Relaxed structures from a DFT study of gaseous Zn(CF3)2; name: bis(trifluoromethyl)zinc

They can include metastable forms and fragments. An ion may have rearranged or come apart. Learned potentials proposed many of the starting structures.

The neutral form of Zn(CF3)2 (2 C, 6 F and 1 Zn atoms, singlet), relaxed in ωB97X-D3(BJ):
9
pbc="F F F"
Zn 0 -0.001 -0.001
F -2.282 -0.557 -1.539
C -1.857 0.347 -0.621
F -1.992 1.567 -1.201
F -2.759 0.309 0.393
F 1.996 -1.573 1.187
C 1.857 -0.347 0.62
F 2.763 -0.292 -0.389
F 2.274 0.548 1.551

The cation of Zn(CF3)2 (2 C, 6 F and 1 Zn atoms, charge +1, doublet), relaxed in ωB97X-D3(BJ):
9
pbc="F F F"
Zn 0.002 -0.013 -0.001
F 1.279 -0.127 -2.541
C 1.08 0.848 -1.691
F 2.198 1.327 -1.21
F 0.305 1.783 -2.18
F -2.188 -1.348 1.211
C -1.077 -0.847 1.688
F -0.302 -1.765 2.207
F -1.297 0.142 2.517

The anion of Zn(CF3)2 (2 C, 6 F and 1 Zn atoms, charge -1, doublet), relaxed in ωB97X-D3(BJ):
9
pbc="F F F"
Zn -0.001 0.517 1.101
F -2.069 0.319 -0.998
C -1.175 1.239 -0.484
F -0.446 1.642 -1.587
F -1.966 2.333 -0.204
F 1.827 -1.104 -0.577
C 1.179 -1.159 0.641
F 0.459 -2.339 0.578
F 2.193 -1.448 1.531
